Relaxed structures: Cmcm NiB(010) on Fm-3m CaTe(100)

5 cells of NiB(010) on 2 of CaTe(100), with [10-2] along [001]; the film is strained by −2.2% and −3.9% in the plane and +2.8% along its normal. The learned potential PET-MAD placed the film on the substrate, for up to three pairs of terminations. DFT then relaxed up to 6 Å on each side of the interface, with the rest of the substrate held and the rest of the film rigid, and the same atoms of each slab alone.

The interface (30 B, 12 Ca, 30 Ni and 12 Te atoms), relaxed in r2SCAN+rVV10:
84
Lattice="4.497 4.497 0 -4.497 4.497 0 0 0 43.2" pbc="T T F"
Te -4.494 4.496 7.597
Te 0.003 4.496 7.597
Ca -2.244 2.248 7.762
Ca -2.244 6.745 7.762
Ca -4.49 4.5 10.802
Ca 0.007 4.5 10.802
Te -2.246 2.25 10.854
Te -2.246 6.747 10.854
Te 0 0 14.008
Ca -2.248 2.248 14.008
Ca 2.248 2.248 14.008
Te 0 4.497 14.008
Ca 0 0 17.187
Te -2.248 2.248 17.187
Te 2.248 2.248 17.187
Ca 0 4.497 17.187
Te 0.002 0.006 20.353
Ca -2.247 2.254 20.355
Ca 2.25 2.255 20.351
Te 0.001 4.503 20.383
Ca 0.003 0.014 23.543
Te -2.245 2.263 23.533
Te 2.251 2.265 23.58
Ca 0.003 4.514 23.574
Ni 0.95 2.683 26.004
Ni -1.853 3.561 26.02
Ni 1.864 5.482 26.016
Ni -0.943 6.357 26.004
Ni 0.005 0.024 26.254
B 0.005 4.521 26.447
B -0.851 1.811 26.606
B 2.691 3.653 26.629
B -2.682 5.389 26.63
B 0.86 7.231 26.605
B 2.253 2.273 27.625
B -0.428 3.197 27.554
B 0.438 5.845 27.552
B -3.114 4.058 27.679
B 3.123 4.984 27.678
Ni -2.244 2.272 28.229
Ni 1.325 4.074 28.234
Ni -1.316 4.969 28.235
Ni 0.455 1.396 28.274
Ni -0.446 7.646 28.274
Ni 2.253 2.273 29.765
Ni -0.451 3.174 29.767
Ni -3.13 4.07 29.775
Ni 3.139 4.973 29.775
Ni 0.46 5.869 29.767
B 0.452 1.375 30.362
B -2.244 2.273 30.358
B 1.346 4.072 30.357
B -1.337 4.972 30.357
B -0.444 7.669 30.362
B 0.005 0.025 31.397
B 0.904 2.723 31.397
B -1.794 3.622 31.397
B 1.804 5.421 31.397
B -0.894 6.32 31.397
Ni -0.896 1.825 31.972
Ni 2.701 3.623 31.972
Ni 0.003 4.523 31.972
Ni -2.695 5.422 31.972
Ni 0.903 7.221 31.972
Ni 0.003 0.025 33.491
Ni 0.903 2.723 33.491
Ni -1.796 3.623 33.491
Ni 1.802 5.422 33.491
Ni -0.896 6.321 33.491
B -0.894 1.824 34.109
B 2.704 3.623 34.109
B 0.005 4.522 34.109
B -2.693 5.422 34.109
B 0.905 7.221 34.109
B 2.254 2.274 35.176
B -0.444 3.173 35.176
B -3.142 4.072 35.176
B 3.154 4.972 35.176
B 0.455 5.871 35.176
Ni 0.456 1.375 35.616
Ni -2.242 2.275 35.616
Ni 1.356 4.073 35.616
Ni -1.343 4.973 35.616
Ni -0.443 7.671 35.616

The strained slab of Cmcm NiB(010) alone (30 B and 30 Ni atoms), relaxed in r2SCAN+rVV10:
60
Lattice="4.497 4.497 0 -4.497 4.497 0 0 0 23.04" pbc="T T F"
Ni 0.007 0.024 6.767
Ni 0.906 2.722 6.767
Ni -1.792 3.622 6.767
Ni 1.806 5.421 6.767
Ni -0.892 6.32 6.767
B -0.892 1.823 7.195
B 2.705 3.622 7.195
B 0.007 4.521 7.195
B -2.691 5.42 7.195
B 0.906 7.219 7.195
B 2.255 2.272 8.27
B -0.443 3.172 8.27
B -3.141 4.071 8.27
B 3.155 4.971 8.27
B 0.457 5.87 8.27
Ni 0.457 1.373 8.906
Ni -2.242 2.272 8.906
Ni 1.356 4.071 8.906
Ni -1.342 4.97 8.906
Ni -0.443 7.669 8.906
Ni 2.255 2.272 10.416
Ni -0.443 3.171 10.416
Ni -3.141 4.071 10.416
Ni 3.155 4.97 10.416
Ni 0.457 5.87 10.416
B 0.456 1.373 10.999
B -2.242 2.272 10.999
B 1.356 4.071 10.999
B -1.342 4.97 10.999
B -0.443 7.669 10.999
B 0.007 0.023 12.037
B 0.907 2.722 12.037
B -1.791 3.621 12.037
B 1.806 5.42 12.037
B -0.892 6.319 12.037
Ni -0.894 1.823 12.612
Ni 2.704 3.622 12.612
Ni 0.006 4.521 12.612
Ni -2.692 5.421 12.612
Ni 0.905 7.22 12.612
Ni 0.006 0.024 14.13
Ni 0.905 2.722 14.13
Ni -1.793 3.622 14.13
Ni 1.804 5.42 14.13
Ni -0.894 6.32 14.13
B -0.891 1.823 14.749
B 2.706 3.622 14.749
B 0.008 4.521 14.749
B -2.69 5.421 14.749
B 0.907 7.219 14.749
B 2.257 2.272 15.816
B -0.441 3.172 15.816
B -3.14 4.071 15.816
B 3.156 4.971 15.816
B 0.458 5.87 15.816
Ni 0.459 1.374 16.256
Ni -2.239 2.273 16.256
Ni 1.358 4.072 16.256
Ni -1.34 4.972 16.256
Ni -0.441 7.67 16.256
